Relaxed structures: amorphous Hf78W22 oxide

A learned potential made each cell by melting and quenching, and DFT then relaxed it at 0 K.

A cell of the glass, with its volume free (Hf24O69W7), relaxed in r2SCAN+rVV10:
100
Lattice="10.9305 0 0 0 10.9305 0 0 0 10.9305" pbc="T T T"
O 6.495 0.783 0.122
O 4.11 7.39 0.101
O 0.194 7.727 0.441
O 9.491 0.176 0.51
O 3.702 4.727 0.626
O 1.48 1.76 0.662
W 5.079 6.082 0.823
Hf 9.45 6.523 0.935
O 1.107 10.176 0.875
O 8.488 8.331 0.976
O 4.371 1.893 1.181
O 9.37 4.362 1.177
Hf 0.353 3.386 1.304
Hf 2.671 0.276 1.621
O 5.751 4.443 2.01
Hf 6.162 1.029 2.091
O 7.81 6.21 2.139
O 5.457 7.396 2.221
O 7.479 10.323 2.197
O 7.835 2.152 2.334
Hf 0.847 8.564 2.278
Hf 3.908 3.454 2.426
O 10.723 6.597 2.535
Hf 9.369 0.433 2.576
O 1.842 3.954 2.607
O 2.629 7.337 2.622
Hf 7.337 8.127 2.691
O 4.664 10.626 2.723
Hf 7.693 4.215 2.809
O 10.702 2.029 2.906
O 10.296 9.713 2.952
O 2.36 9.774 3.06
O 2.664 1.627 3.198
Hf 4.101 8.676 3.45
O 5.22 2.173 3.579
O 9.307 4.974 3.868
O 3.87 4.794 3.994
Hf 2.206 6.042 4.132
O 8.685 7.775 4.214
O 6.154 8.672 4.22
Hf 1.177 2.562 4.404
O 6.55 5.265 4.352
W 9.975 6.567 4.423
O 0.7 7.511 4.479
O 8.854 0.648 4.633
Hf 4.05 0.862 4.652
O 7.792 3.185 4.729
O 0.9 4.581 4.817
O 4.023 7.114 4.846
O 4.184 9.822 5.231
W 5.126 5.468 5.36
O 2.865 2.384 5.519
O 0.922 0.652 5.569
W 8.883 2.141 5.606
O 10.51 2.883 5.806
O 2.246 6.043 6.184
O 10.014 6.195 6.185
Hf 5.77 8.674 6.185
O 5.113 1.338 6.278
O 4.798 4.101 6.446
O 5.748 6.637 6.559
O 7.001 10.232 6.619
O 9.969 9.928 6.801
Hf 0.577 4.929 6.892
O 7.76 7.975 6.941
O 1.631 9.115 7.015
O 8.177 1.927 7.214
W 1.094 10.886 7.253
Hf 3.666 2.614 7.414
O 2.705 0.708 7.606
Hf 2.771 7.364 7.617
Hf 6.439 0.947 7.731
W 8.546 9.387 7.674
O 2.017 3.826 7.778
O 4.464 8.516 7.773
O 10.103 4.067 8.176
O 0.182 1.215 8.306
O 0.878 6.451 8.309
O 5.459 2.443 8.593
O 3.57 5.892 8.735
O 5.134 10.814 8.837
O 7.898 10.751 8.889
O 0.561 10.011 9.126
O 9.219 8.66 9.237
O 2.407 8.274 9.446
Hf 0.406 8.053 9.469
O 3.245 2.688 9.571
O 7.779 3.593 9.643
Hf 2.546 4.57 9.706
Hf 4.344 9.07 9.747
W 9.402 4.079 9.821
O 9.391 5.946 9.962
Hf 4.69 1.371 10.167
Hf 0.206 0.649 10.369
O 6.172 8.936 10.522
O 10.227 2.536 10.557
O 6.328 5.915 10.617
O 0.861 4.672 10.786
Hf 7.783 9.97 10.834
O 3.621 10.64 10.842

A cell of the glass, with its volume free (Hf24O69W7), relaxed in r2SCAN+rVV10:
100
Lattice="10.9428 0 0 0 10.9428 0 0 0 10.9428" pbc="T T T"
Hf 9.654 4.306 0.301
Hf 3.162 6.888 0.491
O 6.399 2.113 0.604
O 5.176 6.164 0.55
O 2.499 4.849 0.842
O 0.252 0.699 0.9
O 2.745 1.617 0.944
Hf 2.257 10.515 1.003
O 7.887 7.176 1.119
Hf 9.977 7.6 1.198
O 8.93 2.642 1.309
O 3.15 8.635 1.346
O 1.081 7.203 1.404
O 0.349 3.288 1.516
W 6.621 5.995 1.586
O 10.099 5.563 1.79
O 4.278 10.802 2.024
W 10.339 1.556 2.155
O 6.694 4.334 2.398
Hf 1.165 5.204 2.395
Hf 7.233 2.447 2.451
O 8.936 0.471 2.634
O 1.267 9.958 2.607
O 3.249 6.45 2.847
O 9.691 8.535 2.85
O 6.037 6.847 3.038
Hf 1.965 8.229 3.143
O 6.768 9.661 3.102
O 5.922 1.278 3.346
W 5.273 10.501 3.492
O 0.304 1.588 3.684
O 0.823 6.594 3.845
O 8.588 2.684 4.03
O 1.653 4.19 4.007
O 4.012 8.892 3.966
Hf 8.797 9.737 4.121
O 8.6 5.832 4.187
Hf 4.516 6.739 4.446
O 2.721 0.413 4.899
O 1.695 8.676 5.124
O 10.458 10.232 5.249
O 8.007 0.386 5.275
O 5.502 5.277 5.337
Hf 1.237 5.45 5.429
O 5.266 10.61 5.397
O 7.967 8.584 5.475
Hf 0.984 0.973 5.563
W 8.268 2.088 5.745
O 6.345 2.263 5.69
W 9.104 5.628 5.808
O 3.041 6.241 5.803
O 10.457 4.319 5.854
Hf 3.32 9.731 5.905
O 10.497 6.9 5.979
O 7.981 4.013 6.236
O 4.938 7.982 6.25
O 9.96 1.898 6.574
O 1.507 2.663 6.563
Hf 0.331 8.928 6.595
Hf 5.855 3.978 6.752
O 7.843 6.413 6.932
Hf 6.84 8.233 7.047
O 4.463 2.366 7.105
O 1.49 10.543 7.062
Hf 5.789 0.715 7.208
O 2.502 8.286 7.442
O 7.612 1.723 7.658
O 1.205 5.03 7.738
Hf 3.979 6.815 7.731
O 4.124 10.486 7.668
O 4.064 4.814 7.77
Hf 2.922 3.19 7.946
Hf 10.698 3.307 7.922
O 6.994 10.037 7.924
O 9.857 10.056 8.014
O 9.609 5.169 8.152
O 5.913 6.715 8.33
O 10.924 7.742 8.28
O 6.778 4.121 8.603
O 7.975 8.01 8.91
Hf 7.727 5.896 9.034
W 0.252 6.163 9.036
O 1.277 2.452 9.054
Hf 2.903 9.539 9.052
O 5.659 1.333 9.186
W 8.667 9.757 9.269
O 9.366 2.931 9.494
Hf 7.437 2.327 9.6
O 3.818 7.786 9.618
O 3.636 2.981 9.895
O 1.728 6.604 9.92
O 8.147 0.372 10.011
O 0.372 4.443 10.109
O 9.739 6.366 10.275
O 1.43 9.782 10.285
O 3.902 10.62 10.432
O 9.548 9.08 10.705
Hf 4.592 1.443 10.883
Hf 1.844 3.127 10.933
O 7.689 4.857 10.902

A cell of the glass, with its volume free (Hf25O71W7), relaxed in r2SCAN+rVV10:
103
Lattice="11.3977 0 0 0 11.3977 0 0 0 11.3977" pbc="T T T"
O 5.239 0.755 0.002
O 6.835 3.158 0.018
Hf 0.783 2.499 0.149
O 3.32 10.172 0.16
O 8.919 4.431 0.487
O 8.158 8.584 0.653
Hf 4.699 2.614 0.813
O 2.678 2.67 0.964
Hf 8.796 6.44 1.062
O 10.762 6.797 1.151
O 5.506 8.634 1.168
O 6.66 6.412 1.321
Hf 4.967 10.686 1.335
O 1.647 5.684 1.441
O 7.11 10.742 1.41
O 4.406 4.552 1.57
W 1.144 7.784 1.57
O 0.51 9.375 1.616
Hf 7.911 3.194 1.891
O 0.397 3.415 1.882
Hf 4.537 6.639 1.868
O 2.898 8.013 2.017
O 6.085 2.313 2.249
O 3.996 0.675 2.419
Hf 2.558 4.179 2.457
Hf 11.267 5.208 2.495
Hf 7.037 8.782 2.561
O 9.294 4.918 2.738
O 1.322 0.667 2.848
O 8.761 1.639 2.818
O 8.389 7.335 3.067
O 0.583 7.157 3.322
O 5.553 10.029 3.287
O 8.526 10.071 3.435
O 7.064 4.147 3.514
O 3.418 5.828 3.544
O 3.34 2.721 3.72
O 5.537 7.485 3.702
W 2.715 0.777 3.828
O 1.089 4.681 4.027
W 8.634 0.284 4.197
Hf 5.695 2.645 4.225
Hf 8.043 5.738 4.183
O 6.818 0.874 4.306
O 3.043 10.495 4.442
O 10.35 0.632 4.78
Hf 4.582 9.17 4.812
Hf 1.693 6.46 4.923
O 4.824 4.181 5.159
O 3.175 7.762 5.222
O 1.826 1.553 5.394
Hf 4.653 6.149 5.442
O 4.563 1.494 5.498
O 9.581 5.496 5.462
O 6.829 6.075 5.683
O 8.165 11.203 5.937
O 6.912 2.688 5.999
Hf 3.136 3.187 5.971
O 2.765 5.245 6.093
O 5.354 10.382 6.202
Hf 11.294 1.69 6.272
O 9.867 2.985 6.272
O 0.209 6.999 6.301
Hf 6.39 0.711 6.465
O 5.384 8.014 6.519
W 10.157 6.202 7.028
O 1.125 3.26 7.195
Hf 8.26 3.069 7.399
O 5.027 5.667 7.427
O 9.025 7.485 7.452
O 3.989 3.034 7.669
Hf 6.834 6.498 7.678
O 10.815 0.818 7.921
O 8.364 5.088 7.933
Hf 5.303 9.471 8.045
O 7.755 1.185 8.11
O 11.08 5.239 8.285
O 5.498 0.123 8.402
O 6.541 3.349 8.753
O 6.52 8.084 8.835
W 1.146 3.992 8.942
Hf 4.593 4.388 8.941
O 3.551 9.01 8.867
O 2.58 5.025 9.157
O 9.154 2.941 9.349
Hf 9.642 0.918 9.509
O 1.702 2.422 9.64
O 6.193 5.628 9.634
Hf 6.176 1.552 9.712
O 1.216 10.399 9.725
Hf 7.914 4.425 10.127
O 9.315 10.255 10.084
O 4.556 2.859 10.244
W 2.408 9.316 10.285
O 6.32 9.807 10.351
O 0.194 4.15 10.529
O 8.249 6.483 10.539
O 7.819 0.723 10.715
Hf 6.257 7.38 10.856
O 1.546 7.872 10.99
O 10.771 1.244 11.065
W 7.85 10.259 11.145
O 4.421 6.802 11.229

A cell of the glass, with its volume free (Hf25O71W7), relaxed in r2SCAN+rVV10:
103
Lattice="11.3214 0 0 0 11.3214 0 0 0 11.3214" pbc="T T T"
Hf 4.724 4.632 0.009
Hf 10.371 6.172 0.227
O 8.708 3.28 0.338
Hf 10.896 3.115 0.48
Hf 2.714 1.609 1.039
O 3.239 5.515 1.143
O 8.308 6.435 1.143
O 8.25 10.175 1.124
Hf 8.896 8.289 1.628
O 7.244 1.524 1.718
O 5.877 4.664 1.671
Hf 8.987 0.613 1.833
O 10.394 4.719 1.751
O 1.431 3.254 1.884
O 10.679 7.384 1.899
O 4.291 2.187 1.974
O 10.149 2.233 2.343
O 2.028 0.167 2.37
O 10.746 10.672 2.378
W 2.283 4.807 2.491
Hf 6.05 2.755 2.602
Hf 7.15 6.002 2.84
O 7.157 8.18 2.777
O 1.333 6.144 3.192
Hf 9.603 3.912 3.441
W 0.866 10.623 3.413
O 7.583 3.985 3.496
O 3.433 4.338 3.673
O 9.522 8.634 3.686
O 1.022 8.797 3.658
O 8.48 0.075 3.797
O 9.04 5.975 3.75
Hf 10.808 6.979 3.853
Hf 7.867 9.504 4.158
O 5.919 2.272 4.486
O 6.225 6.429 4.528
O 11.08 4.754 4.629
O 0.003 0.392 4.698
O 2.124 10.563 5.01
O 9.177 2.664 5.113
Hf 9.472 0.721 5.637
O 6.685 8.926 5.646
Hf 7.226 2.914 5.721
O 11.14 7.734 5.758
Hf 1.572 8.723 5.78
O 5.392 0.009 5.881
O 0.755 2.578 5.946
O 1.919 5.485 5.857
O 3.112 1.718 5.995
O 8.978 10.029 5.98
W 0.582 4.299 6.259
Hf 6.583 6.923 6.373
Hf 1.319 0.553 6.512
O 7.296 4.857 6.514
O 7.694 1 6.573
O 0.526 9.933 6.939
W 4.447 1.067 6.965
O 4.917 5.767 6.978
O 2.765 7.761 6.977
O 5.604 2.661 7.113
O 8.657 7.308 7.059
Hf 6.884 10.362 7.136
O 10.571 0.834 7.304
O 10.481 4.73 7.268
Hf 10.012 8.995 7.436
O 3.09 11.002 7.434
Hf 3.04 5.849 7.538
O 1.702 4.197 7.935
O 5.949 8.373 7.885
Hf 8.829 5.564 8.086
Hf 5.89 4.364 8.25
O 1.406 1.349 8.445
O 7.951 3.592 8.426
O 5.503 11.122 8.384
O 11.293 7.63 8.486
O 8.28 9.755 8.453
O 6.818 6.18 8.686
O 3.919 1.664 8.797
O 4.024 4.468 9.047
O 10.545 10.227 9.194
Hf 2.444 2.895 9.344
Hf 11.007 0.874 9.389
O 2.639 6.717 9.357
Hf 3.729 10.78 9.415
W 1.349 7.934 9.602
O 1.991 9.608 9.622
O 9.946 2.57 9.664
W 5.904 7.823 9.672
O 9.324 5.82 9.883
O 7.695 0.989 9.997
O 4.579 9.005 10.001
W 8.043 2.706 10.098
O 6.286 3.589 10.269
Hf 8.893 10.07 10.432
O 7.188 8.603 10.553
O 5.232 6.456 10.684
O 1.035 1.911 10.854
O 0.272 4.678 10.874
O 3.417 0.292 11.122
O 3.299 3.203 11.126
O 9.686 8.393 11.05
O 9.964 0.45 11.247
O 0.798 7.435 11.178

A cell of the glass, with its volume free (Hf25O71W7), relaxed in r2SCAN+rVV10:
103
Lattice="10.9726 0 0 0 10.9726 0 0 0 10.9726" pbc="T T T"
O 9.439 4.731 0.007
O 9.679 9.497 0.059
O 1.07 5.201 0.269
Hf 2.907 7.991 0.347
O 3.727 0.302 0.669
Hf 8.332 0.8 0.694
O 10.4 1.014 0.73
W 2.992 1.97 0.708
O 5.746 4.354 0.851
Hf 0.539 10.147 0.907
O 7.711 2.712 0.974
O 10.143 7.089 1.104
Hf 8.219 8.245 1.095
O 4.558 8.99 1.053
O 3.666 6.359 1.283
W 10.483 5.35 1.385
O 6.63 6.9 1.507
W 5.29 5.785 1.772
O 2.134 9.172 1.836
O 7.753 10.171 1.778
O 1.739 1.088 2.119
O 3.466 2.995 2.149
O 10.391 3.308 2.055
O 8.775 1.286 2.802
Hf 8.383 3.345 2.828
O 9.045 5.276 2.768
O 10.617 10.386 2.753
Hf 10.836 1.509 2.931
O 0.702 5.557 2.861
Hf 3.945 9.732 2.887
O 8.677 8.26 3.052
O 4.754 0.626 3.301
O 6.499 2.774 3.459
O 5.139 5.488 3.511
Hf 8.765 10.123 3.607
O 5.341 8.586 3.73
Hf 2.899 2.032 3.825
O 2.586 10.924 4.308
O 1.026 2.318 4.358
Hf 10.556 5.148 4.421
O 2.957 8.454 4.452
W 5.956 1.509 4.621
O 9.525 3.354 4.603
O 2.953 4.178 4.61
O 7.02 10.965 4.575
O 7.255 6.263 4.89
Hf 5.453 7.01 4.941
O 10.129 0.745 5.231
O 4.303 2.159 5.253
O 10.168 6.701 5.469
O 0.436 9.376 5.529
O 8.62 9.347 5.569
W 2.177 9.622 5.581
O 0.699 4.403 5.933
O 6.882 2.296 5.994
Hf 8.429 7.297 6.048
Hf 10.852 2.492 6.165
O 4.068 6.219 6.211
O 5.16 0.236 6.309
W 2.731 4.368 6.357
O 6.362 8.087 6.518
Hf 6.752 10.089 6.625
O 2.099 2.612 6.806
O 2.407 0.076 6.866
Hf 9.979 10.385 6.86
O 2.771 8.638 7.147
O 4.219 3.753 7.172
O 8.192 0.34 7.336
O 9.278 3.49 7.336
Hf 4.08 1.63 7.41
O 2.066 5.758 7.556
O 8.112 6.253 7.737
O 10.816 1.173 7.789
Hf 7.764 2.256 7.852
O 8.825 8.758 7.971
Hf 3.689 7.05 8.054
O 0.274 9.474 8.179
O 5.843 2.039 8.503
O 6.069 9.723 8.487
Hf 2.213 10.098 8.727
Hf 9.133 4.976 8.929
O 10.833 6.326 8.939
O 5.4 6.747 8.933
Hf 7.029 7.847 8.888
O 3.775 0.42 9.002
O 0.011 3.801 9.142
O 2.593 3.857 9.146
O 7.455 3.872 9.245
W 1.438 5.1 9.406
Hf 10.251 8.204 9.475
O 3.628 8.876 9.6
O 8.832 1.544 9.694
Hf 10.862 1.783 9.775
O 2.662 6.548 9.78
O 1.161 0.167 10.114
O 8.529 7.147 10.118
Hf 5.211 10.193 10.354
Hf 6.237 2.825 10.472
O 1.101 8.603 10.504
O 4.219 2.726 10.605
O 6.776 8.887 10.659
O 6.399 0.799 10.84
O 1.485 2.542 10.92

A cell of the glass, with its volume free (Hf24O69W7), relaxed in r2SCAN+rVV10:
100
Lattice="10.9227 0 0 0 10.9227 0 0 0 10.9227" pbc="T T T"
Hf 1.058 0.147 0.2
O 9.026 4.059 0.207
O 3.84 8.109 0.444
O 6.148 10.023 0.356
O 5.964 4.937 0.456
O 1.089 8.941 0.575
O 2.959 4.485 0.663
Hf 4.269 6.118 0.676
O 8.1 6.254 0.716
Hf 10.098 8.318 0.698
O 8.141 8.959 0.901
O 3.007 10.681 0.92
O 1.63 1.945 1.013
O 10.172 10.563 1.038
W 9.845 5.35 1.142
O 0.527 4.443 1.368
O 5.856 7.203 1.825
O 2.482 6.738 1.949
Hf 2.626 8.738 1.961
O 4.518 1.815 2.164
Hf 6.853 5.488 2.223
O 10.237 7.119 2.304
Hf 6.725 9.127 2.357
O 6.751 0.36 2.484
O 6.926 3.244 2.602
Hf 2.22 4.897 2.603
O 1.206 10.753 2.569
Hf 2.615 1.349 2.706
O 4.437 5.079 2.72
O 4.615 9.4 2.672
O 8.913 5.05 2.816
O 9.667 1.643 3.049
W 10.15 10.921 3.018
W 6.032 1.841 3.177
O 8.722 9.855 3.169
O 7.817 7.447 3.45
O 2.134 3.019 3.741
O 0.517 5.134 3.849
O 2.55 8.534 4.039
O 3.46 0.372 4.339
Hf 9.82 6.212 4.327
O 6.602 5.44 4.396
O 4.95 2.969 4.461
O 2.71 5.643 4.627
O 4.968 7.196 4.626
O 6.456 9.229 4.58
Hf 4.294 9.354 4.644
O 10.755 10.628 4.743
Hf 4.601 4.944 4.795
O 6.207 0.988 4.957
W 6.799 7.247 4.987
O 0.049 7.748 5.031
Hf 1.311 4.219 5.543
Hf 2.009 7.427 5.679
Hf 4.171 1.652 5.833
O 8.352 6.717 5.906
O 10.314 4.967 6.03
O 3.236 3.546 6.245
O 7.481 3.718 6.2
Hf 10.544 9.396 6.297
O 4.756 10.508 6.438
Hf 6.836 10.454 6.413
O 3.726 8.197 6.508
O 8.542 9.408 6.55
O 4.811 5.511 6.806
O 6.398 7.987 6.765
O 1.517 9.115 6.829
O 1.616 5.825 6.902
O 2.512 0.932 6.973
O 0.672 2.808 6.98
O 7.654 1.097 7.29
O 10.675 0.273 7.442
O 5.248 2.361 7.39
W 7.182 2.842 7.637
O 10.281 7.703 7.606
Hf 3.192 9.977 7.753
Hf 10.642 5.712 7.893
W 0.989 1.383 8.047
Hf 8.217 7.788 7.976
Hf 4.908 7.1 8.095
Hf 4.124 4.014 8.156
O 8.771 5.932 8.611
O 6.904 9.699 8.576
O 8.43 3.401 8.787
O 6.077 4.027 8.84
O 4.312 0.196 9.031
O 2.704 2.892 9.022
O 3.965 8.606 9
O 6.614 6.933 9.156
O 1.727 10.704 9.187
O 0.547 4.66 9.307
O 4.052 5.745 9.391
O 9.144 8.869 9.632
O 0.353 1.805 9.745
Hf 7.507 5.036 9.948
O 8.252 0.703 10.194
W 7.723 10.008 10.194
Hf 1.527 3.512 10.533
Hf 4.331 9.947 10.542
O 10.476 6.535 10.77
